Relaxed structures: amorphous Zr73La21Ti6 oxide

A learned potential made each cell by melting and quenching, and DFT then relaxed it at 0 K.

A cell of the glass, with its volume free (La8O66Ti2Zr25), relaxed in r2SCAN+rVV10:
101
Lattice="11.092 0 0 0 11.092 0 0 0 11.092" pbc="T T T"
O 0.211 6.302 0.079
Zr 6.854 2.176 0.234
La 4.997 5.826 0.481
O 0.241 1.066 0.744
O 10.96 3.765 0.719
Zr 1.896 10.802 0.705
O 9.259 8.538 0.754
La 5.394 9.78 0.821
Zr 1.688 4.931 0.999
O 8.561 5.51 1.038
Zr 0.026 7.957 1.183
O 6.233 0.816 1.545
O 6.541 7.74 1.594
O 7.852 2.918 1.913
O 3.086 0.418 2.184
O 3.306 5.025 2.19
O 1.17 9.423 2.339
O 4.056 8.23 2.379
O 1.211 6.658 2.463
Zr 8.221 8.427 2.541
La 10.282 2.365 2.588
O 5.806 5.418 2.686
Zr 7.735 4.817 2.788
O 1.54 3.253 2.853
O 9.095 10.356 2.955
O 10.213 7.994 3.17
Zr 2.395 7.979 3.444
Zr 5.525 7.217 3.472
Zr 2.445 1.542 3.683
O 9.632 4.483 3.692
O 8.005 6.733 3.724
O 6.557 9.152 3.654
O 0.549 0.717 3.813
La 6.897 1.349 3.854
Zr 10.795 10.016 3.918
Zr 2.722 4.57 4.121
O 3.956 2.843 4.214
Zr 10.392 6.247 4.379
O 3.589 6.624 4.429
O 7.089 3.677 4.463
O 9.022 1.91 4.575
O 1.096 5.634 4.922
O 1.265 8.786 4.946
O 4.299 9.398 5.223
O 1.726 2.965 5.51
O 2.836 0.672 5.598
O 5.805 7.178 5.587
O 7.804 10.558 5.566
Zr 8.656 3.553 5.725
Zr 6.287 9.183 5.673
O 5.552 1.358 5.922
O 10.007 7.649 5.909
O 10.515 10.351 5.983
O 9.862 5.22 6.13
O 3.531 4.69 6.157
Zr 3.788 2.571 6.353
Zr 4.047 6.614 6.621
La 0.775 1.107 6.854
O 7.521 5.135 6.871
Zr 0.561 8.505 6.872
Ti 8.891 10.023 6.932
Zr 3.685 10.298 6.911
O 10.21 2.73 6.988
O 7.693 8.464 7.152
La 0.873 4.631 7.262
Zr 8.81 6.627 7.41
O 1.884 6.984 7.373
O 7.602 2.658 7.498
O 5.784 10.166 7.49
O 1.816 9.915 7.64
Zr 6.213 1.078 7.829
O 4.188 8.361 7.812
O 3.981 0.93 7.956
O 5.105 3.119 7.959
O 8.441 0.255 8.091
O 2.39 2.873 8.063
O 5.004 5.895 8.218
O 10.086 9.013 8.181
Zr 6.538 4.532 8.484
O 10.155 6.02 8.709
Zr 9.24 2.3 8.792
Zr 6.199 8.225 8.901
O 7.412 6.544 9.076
O 10.925 1.071 9.164
O 10.8 3.558 9.412
Zr 3.784 2.416 9.573
La 2.636 8.014 9.667
O 5.646 1.225 9.843
O 8.122 3.854 9.782
O 7.082 9.519 10.064
La 9.469 10.258 10.208
O 2.311 1.101 10.295
O 4.937 7.838 10.378
O 8.501 1.339 10.55
Ti 0.757 2.274 10.494
O 5.427 3.692 10.583
Zr 9.744 5.068 10.571
O 2.306 3.475 10.755
O 2.821 6.126 10.897
O 0.689 9.261 10.858
O 3.357 9.842 10.903

A cell of the glass, with its volume free (La6O63Ti2Zr25), relaxed in r2SCAN+rVV10:
96
Lattice="10.8879 0 0 0 10.8879 0 0 0 10.8879" pbc="T T T"
O 2.935 2.309 0.092
O 2.688 7.73 0.331
O 9.685 10.472 0.373
O 0.316 1.921 0.513
O 2.162 4.831 0.601
O 5.195 8.865 0.598
O 9.368 7.857 0.727
La 0.503 6.678 1.048
O 8.658 2.028 1.081
Zr 1.89 0.864 1.348
O 4.684 4.339 1.41
O 6.524 6.546 1.357
O 8.215 4.747 1.646
Zr 5.557 10.833 1.617
Zr 3.639 8.361 1.968
O 7.441 10.233 2.048
O 3.489 10.452 1.993
Zr 9.2 0.373 2.137
Zr 6.248 4.839 2.531
O 5.463 1.628 2.644
O 0.491 10.814 2.582
O 1.751 8.25 2.716
O 0.255 4.757 2.777
La 2.846 4.276 2.903
La 8.055 7.947 2.877
Zr 9.353 3.71 2.963
O 2.001 2.076 3.064
O 3.976 6.679 3.188
O 10.295 7.264 3.341
O 5.292 8.928 3.493
O 9.785 1.839 3.584
O 7.382 3.571 3.832
O 9.398 9.869 3.817
Zr 0.435 9.031 3.943
O 6.587 6.276 3.98
O 5.005 4.134 4.261
Zr 0.694 1.357 4.406
Zr 5.833 2.099 4.526
Ti 4.985 7.483 4.499
O 9.593 4.535 4.806
Zr 0.256 5.847 4.76
O 6.888 0.438 4.887
O 2.029 5.008 4.96
O 1.435 10.535 5.166
O 4.082 1.692 5.402
O 8.265 8.218 5.473
O 0.599 7.818 5.595
Zr 6.436 4.977 5.746
Zr 8.328 10.275 5.657
O 3.821 8.078 5.858
O 0.794 2.459 6.05
O 9.891 0.56 6.175
O 5.954 6.981 6.178
La 3.635 10.454 6.299
O 6.798 3.056 6.586
La 2.911 3.436 6.75
O 0.083 5.619 6.92
O 8.01 5.553 6.867
La 9.642 3.681 6.989
O 4.711 5.016 6.986
Zr 7.705 7.552 7.338
O 7.341 9.752 7.323
Zr 0.476 0.489 7.582
Zr 4.357 6.88 7.623
Zr 0.476 7.506 7.603
O 2.488 1.136 7.75
O 1.363 9.529 7.748
O 5.341 0.816 7.9
O 2.446 7.212 8.239
O 9.49 8.064 8.164
O 5.868 8.025 8.442
Zr 6.487 2.504 8.569
O 0.023 2.237 8.773
O 4.014 9.785 8.76
O 4.453 2.88 8.869
O 2.327 4.182 8.933
O 10.056 10.633 8.916
Zr 6.219 10.158 8.963
O 8.51 3.217 9.054
O 7.565 0.894 9.274
Zr 3.666 1.025 9.43
O 7.732 6.33 9.522
Zr 2.33 8.885 9.61
O 4.648 6.17 9.701
O 0.406 8.101 9.852
O 7.588 8.998 10.045
Zr 9.44 1.363 10.051
Ti 9.497 8.926 10.123
O 6.304 3.899 10.176
Zr 1.041 3.554 10.321
Zr 4.077 4.316 10.34
O 2.121 10.746 10.409
Zr 8.213 4.686 10.453
O 10.335 4.8 10.509
Zr 6.196 7.353 10.484
O 5.333 0.547 10.606

A cell of the glass, with its volume free (La8O66Ti2Zr25), relaxed in r2SCAN+rVV10:
101
Lattice="11.0103 0 0 0 11.0103 0 0 0 11.0103" pbc="T T T"
O 9.225 2.326 0.021
O 2.222 5.688 0.012
O 2.389 8.7 0.087
O 3.994 2.054 0.426
O 1.306 2.66 0.682
O 7.189 9.333 0.673
O 5.214 7.41 0.827
Zr 0.536 9.368 0.977
O 4.151 10.557 1.054
Zr 10.422 3.637 1.303
Zr 2.52 1.029 1.357
O 10.469 0.377 1.627
O 7.075 0.843 1.593
Zr 7.06 7.477 1.701
Zr 8.702 10.322 1.848
O 0.159 5.468 1.891
Zr 2.26 6.09 2.032
O 3.358 4.386 2.104
O 8.556 3.573 2.262
O 1.221 7.894 2.323
O 9.854 8.791 2.387
O 8.638 6.453 2.516
O 1.695 10.432 2.54
Zr 5.571 10.473 2.469
O 3.625 7.407 2.98
O 6.114 3.565 3.136
O 6.988 9.135 3.084
O 0.172 2.789 3.158
O 6.229 6.323 3.242
O 3.318 1.698 3.316
Zr 7.482 1.966 3.314
Zr 10.542 6.944 3.3
O 8.735 0.323 3.708
Zr 7.857 4.949 3.739
Zr 4.194 3.551 3.824
O 4.173 9.903 3.8
O 1.45 5.795 3.939
Zr 2.327 8.876 3.898
O 5.947 0.738 3.977
La 0.102 0.538 4.169
O 9.805 5.281 4.41
Ti 4.88 6.97 4.352
O 0.452 8.303 4.688
O 8.277 3.016 4.806
Zr 0.34 3.938 4.781
O 4.301 5.37 4.945
Zr 4.004 0.62 5.16
O 2.446 3.826 5.354
O 3.129 7.638 5.436
La 7.485 9.821 5.427
O 2.173 10.679 5.379
O 5.088 2.687 5.524
O 5.944 7.702 5.676
O 7.203 5.073 5.781
Ti 2.37 5.806 5.753
O 8.696 7.763 5.81
O 10.952 2.302 5.94
O 5.129 10.368 6.218
O 10.075 10.499 6.219
O 0.627 5.428 6.332
O 7.503 1.06 6.565
Zr 7.255 3.114 6.594
La 10.749 8.11 6.899
Zr 7.594 6.613 7.034
O 3.757 1.289 7.231
Zr 9.57 1.123 7.263
O 2.986 5.92 7.439
La 4.374 8.191 7.401
La 4.066 3.774 7.515
O 8.91 3.051 7.64
O 6.978 9.8 7.725
Zr 5.696 0.442 7.935
O 5.854 6.103 8.047
La 2.052 0.11 8.19
O 8.82 5.592 8.197
O 1.726 8.761 8.174
O 6.059 2.567 8.283
La 0.017 4.078 8.309
O 0.154 1.511 8.635
O 0.234 6.44 8.688
O 8.865 8.107 8.726
O 4.128 10.205 8.922
O 8.968 0.276 8.982
O 2.373 3.426 9.042
O 6.038 8.377 9.544
O 3.843 7.294 9.567
Zr 7.78 9.608 9.599
Zr 1.765 7.297 9.688
O 6.399 0.323 9.858
Zr 5.657 6.32 10.045
Zr 9.531 6.51 9.964
O 4.945 4.393 10.268
Zr 10.356 0.839 10.455
O 10.237 4.685 10.503
Zr 4.388 9.083 10.649
La 6.63 2.39 10.707
O 1.333 0.045 10.795
O 10.999 7.715 10.845
Zr 3.027 3.779 10.892
O 7.584 6.434 10.916
O 9.588 9.937 10.929

A cell of the glass, with its volume free (La8O68Ti2Zr26), relaxed in r2SCAN+rVV10:
104
Lattice="11.1566 0 0 0 11.1566 0 0 0 11.1566" pbc="T T T"
O 6.839 2.438 0.096
O 10.24 2.189 0.77
Zr 6.621 4.338 0.908
O 6.731 6.352 0.888
Zr 5.042 7.609 0.911
O 3.797 9.279 0.974
O 6.87 11.114 0.972
O 2.738 0.518 1.204
Zr 8.294 1.581 1.154
O 9.509 6.772 1.167
Zr 10.514 8.809 1.384
Zr 0.367 0.853 1.633
O 3.651 6.314 1.59
La 3.504 2.735 1.676
O 9.699 10.815 1.694
O 1.065 9.996 1.812
O 8.196 3.596 1.912
O 0.343 5.045 2.08
O 1.372 2.354 2.46
O 0.421 7.556 2.575
O 5.465 4.053 2.74
Zr 2.146 6.462 2.792
Zr 2.941 10.419 2.903
O 5.694 7.827 3.007
Zr 10.062 6.207 3.054
O 2.692 4.376 3.173
O 9.267 8.619 3.196
O 7.688 1.235 3.312
O 2.843 8.402 3.349
O 4.217 1.155 3.596
O 8.113 6.063 3.646
Zr 9.005 10.78 3.635
O 10.471 1.148 3.681
Zr 0.711 3.743 3.677
O 7.136 10.001 4.04
Zr 7.502 7.889 4.105
O 1.718 0.183 4.162
O 10.016 4.377 4.212
Ti 4.435 4.674 4.187
La 7.801 3.601 4.346
O 0.896 5.79 4.613
O 3.5 6.277 4.597
Zr 4.449 8.146 4.645
Zr 5.967 0.397 4.8
O 4.282 10.147 4.808
Zr 2.851 1.531 5.224
O 3.625 3.447 5.346
O 5.78 4.667 5.397
O 1.042 2.766 5.463
O 9.858 10.451 5.5
O 0.915 8.576 5.588
O 6.554 2.124 5.74
O 6.156 7.811 5.692
Zr 11.005 0.975 5.78
O 8.637 7.949 5.948
O 9.513 2.24 6.145
Zr 1.778 6.895 6.097
O 4.375 1.18 6.527
O 3.459 8.01 6.523
O 6.739 10.655 6.507
Zr 10.376 8.742 6.629
O 1.74 0.646 6.771
La 10.484 4.444 6.797
Zr 5.065 3.278 6.859
O 8.266 4.663 6.933
O 0.035 6.777 7.229
Zr 7.144 8.768 7.3
La 3.466 10.228 7.483
La 8.064 1.079 7.747
O 10.519 0.611 8.031
O 5.162 5.279 7.953
O 2.443 6.112 8.068
O 8.817 9.627 8.112
O 5.312 8.84 8.15
O 0.29 9.16 8.306
O 6.458 2.911 8.38
Zr 4.276 7.179 8.426
O 3.559 3.15 8.465
Zr 7.147 5.019 8.46
O 7.364 7.052 8.684
O 11.074 3.661 8.83
La 1.337 1.838 8.983
Zr 0.819 7.246 9.27
O 2.764 8.557 9.317
O 6.375 11.099 9.303
O 3.134 0.154 9.551
Zr 10.293 10.33 9.557
O 10.109 6.606 9.744
La 5.055 1.666 9.933
Zr 3.186 4.704 9.911
O 8.756 0.448 10.266
O 7.956 4.91 10.333
O 4.41 6.541 10.297
O 1.52 5.813 10.526
O 0.596 0.207 10.652
Zr 8.176 7.13 10.676
Ti 7.33 10.293 10.667
O 2.156 3.222 10.837
O 0.538 8.721 10.808
O 6.556 8.563 10.875
O 9.065 9.072 10.88
Zr 2.325 9.968 10.908
La 10.666 4.53 10.99
O 4.745 3.931 11.064

A cell of the glass, with its volume free (La6O65Ti3Zr25), relaxed in r2SCAN+rVV10:
99
Lattice="11.019 0 0 0 11.019 0 0 0 11.019" pbc="T T T"
Zr 7.479 2.68 0.146
Zr 6.454 10.904 0.311
O 8.288 6.366 0.373
O 0.297 4.22 0.493
O 4.677 9.991 0.936
Zr 6.392 5.548 0.978
La 2.795 5.399 1.092
O 7.592 9.417 1.137
O 0.911 7.135 1.154
O 3.542 7.704 1.441
La 9.852 10.596 1.368
Zr 3.163 0.172 1.592
O 7.684 4.047 1.645
O 6.862 1.371 1.67
O 4.923 4.582 1.861
La 9.815 6.34 1.957
O 1.447 10.321 2.041
Zr 0.317 3.21 2.282
O 9.846 1.806 2.394
O 2.261 3.639 2.586
O 6.38 6.975 2.606
Zr 1.509 8.385 2.734
Zr 4.953 8.449 2.665
O 10.47 8.667 2.668
O 3.892 1.417 2.895
La 6.225 2.974 3.307
O 10.89 4.805 3.401
O 5.797 10.154 3.355
O 2.339 6.621 3.721
O 3.241 9.079 3.709
O 8.769 10.579 3.713
O 0.89 1.85 3.832
O 8.856 7.12 3.934
Zr 2.824 2.492 4.237
Zr 9.905 1.273 4.422
O 7.518 4.749 4.431
Zr 9.592 8.917 4.565
O 7.884 1.741 4.72
Zr 7.051 6.747 4.657
O 4.979 7.476 4.796
Zr 6.818 10.882 4.79
O 0.718 8.145 4.895
O 4.502 3.595 4.964
Zr 1.045 5.644 5.006
Ti 3.228 7.774 5.198
O 5.314 1.218 5.388
O 7.563 8.926 5.356
O 10.769 10.657 5.351
O 1.786 3.877 5.538
O 10.188 2.82 5.775
O 2.564 1.343 6.02
O 10.336 5.731 6.032
Zr 8.682 4.213 6.051
O 2.486 6.441 6.348
O 2.825 9.282 6.339
Ti 5.26 2.907 6.519
O 7.75 6.266 6.491
O 9.659 8.64 6.685
Zr 0.742 9.442 6.698
O 5.873 10.111 6.689
Zr 4.058 0.033 6.813
O 6.915 3.537 6.891
Zr 1.145 2.613 7.036
Zr 7.593 9.378 7.532
Zr 9.785 6.79 7.705
O 4.847 1.633 7.84
O 4.398 4.082 7.775
O 8.59 10.996 7.791
O 1.189 4.433 8.138
O 9.065 4.805 8.108
O 0.565 7.96 8.101
O 0.574 10.954 8.095
O 4.562 6.86 8.195
O 10.58 2.486 8.256
Zr 2.997 5.572 8.304
La 6.479 5.547 8.44
O 8.084 7.642 8.605
O 2.254 1.961 8.672
O 3.442 10.561 8.679
Zr 9.739 0.951 9.188
Zr 10.598 4.205 9.516
Ti 1.804 0.22 9.559
Zr 4.058 2.512 9.558
O 10.502 6.242 9.628
O 6.585 9.594 9.565
O 2.414 6.765 9.861
La 4.145 8.493 9.888
O 3.412 4.331 10.089
O 9.191 2.871 10.175
Zr 0.668 7.883 10.204
O 6.42 4.22 10.327
O 5.723 1.626 10.401
O 1.884 9.526 10.395
O 0.179 0.63 10.556
O 5.953 7.061 10.641
Zr 7.851 8.156 10.612
O 8.331 0.587 10.651
O 9.865 8.783 10.673
O 2.938 1.222 10.957

A cell of the glass, with its volume free (La8O66TiZr26), relaxed in r2SCAN+rVV10:
101
Lattice="11.0349 0 0 0 11.0349 0 0 0 11.0349" pbc="T T T"
Zr 2.071 9.772 0.13
O 9.706 2.631 0.387
Zr 0.63 1.773 0.631
O 0.786 3.835 0.595
La 4.87 3.554 0.749
O 4.759 6.05 0.702
Ti 8.64 1.175 0.882
O 3.951 10.105 0.914
Zr 9.857 4.585 1.161
O 2.634 7.764 1.151
O 6.662 8.068 1.178
O 0.394 8.88 1.207
O 7.529 10.648 1.244
O 7.923 5.337 1.326
O 1.789 0.246 1.502
O 10.127 0.221 1.509
O 5.396 1.211 1.471
Zr 4.727 8.206 1.605
O 10.795 6.453 1.673
La 8.828 8.798 1.891
O 3.113 2.51 2.041
O 7.941 1.966 2.331
Zr 3.695 0.603 2.39
O 0.384 2.183 2.718
O 5.603 4.576 2.869
Zr 1.145 7.596 2.931
O 5.224 9.726 3.045
Zr 6.663 0.388 3.069
O 9.408 4.498 3.145
Zr 0.448 10.838 3.188
O 2.428 5.182 3.262
Zr 7.451 5.189 3.414
O 4.62 7.322 3.434
O 1.987 9.341 3.543
O 10.474 8.636 3.624
Zr 2.043 3.148 3.705
O 8.138 7.139 3.713
O 7.654 9.798 3.884
O 2.178 0.904 4.038
O 4.883 0.971 4.116
Zr 4.207 5.397 4.174
La 9.479 2.575 4.385
Zr 6.278 8.335 4.409
O 10.186 0.246 4.529
O 7.32 1.298 4.753
O 3.879 3.451 4.858
O 0.718 6.892 4.925
O 7.168 3.845 5.068
O 6.181 6.234 5.118
Zr 9.658 7.332 5.22
O 0.715 3.301 5.254
La 3.232 10.502 5.491
Zr 5.681 2.207 5.685
O 5.301 9.204 5.859
O 9.094 5.534 5.987
O 3.273 5.957 6.019
O 8.283 8.449 6.207
La 8.442 10.951 6.24
O 9.828 1.832 6.626
O 4.249 1.091 6.808
Zr 7.063 5.234 6.759
Zr 1.524 6.939 6.828
Zr 0.581 2.455 7.046
O 2.038 8.942 6.968
O 5.569 3.738 7.237
O 1.567 0.682 7.346
O 6.841 1.391 7.253
O 10.51 7.336 7.374
Zr 3.91 4.906 7.684
O 0.928 5.257 7.813
O 2.579 3.202 7.855
O 9.975 10.005 7.941
O 8.247 3.921 7.957
O 5.581 6.177 7.963
La 4.727 8.437 7.974
Zr 9.854 5.202 8.139
O 8.131 6.465 8.286
O 3.08 6.791 8.379
Zr 8.707 8.428 8.353
Zr 0.873 10.091 8.382
Zr 3.369 1.376 8.639
O 10.86 3.295 8.748
O 6.93 9.249 8.727
Zr 6.991 2.572 8.908
O 3.173 10.46 9.255
O 5.106 1.714 9.581
Zr 1.491 4.069 9.697
O 1.273 8.485 9.696
O 3.572 4.652 9.768
O 0.688 0.022 10.174
O 7.76 1.214 10.19
O 6.49 4.056 10.203
O 9.869 5.545 10.204
O 2.202 2.179 10.265
O 4.648 8.211 10.304
O 1.407 5.973 10.448
O 9.185 8.156 10.366
La 6.935 6.329 10.495
Zr 3.301 6.63 10.469
La 5.937 10.66 10.553
Zr 11.002 7.327 10.842
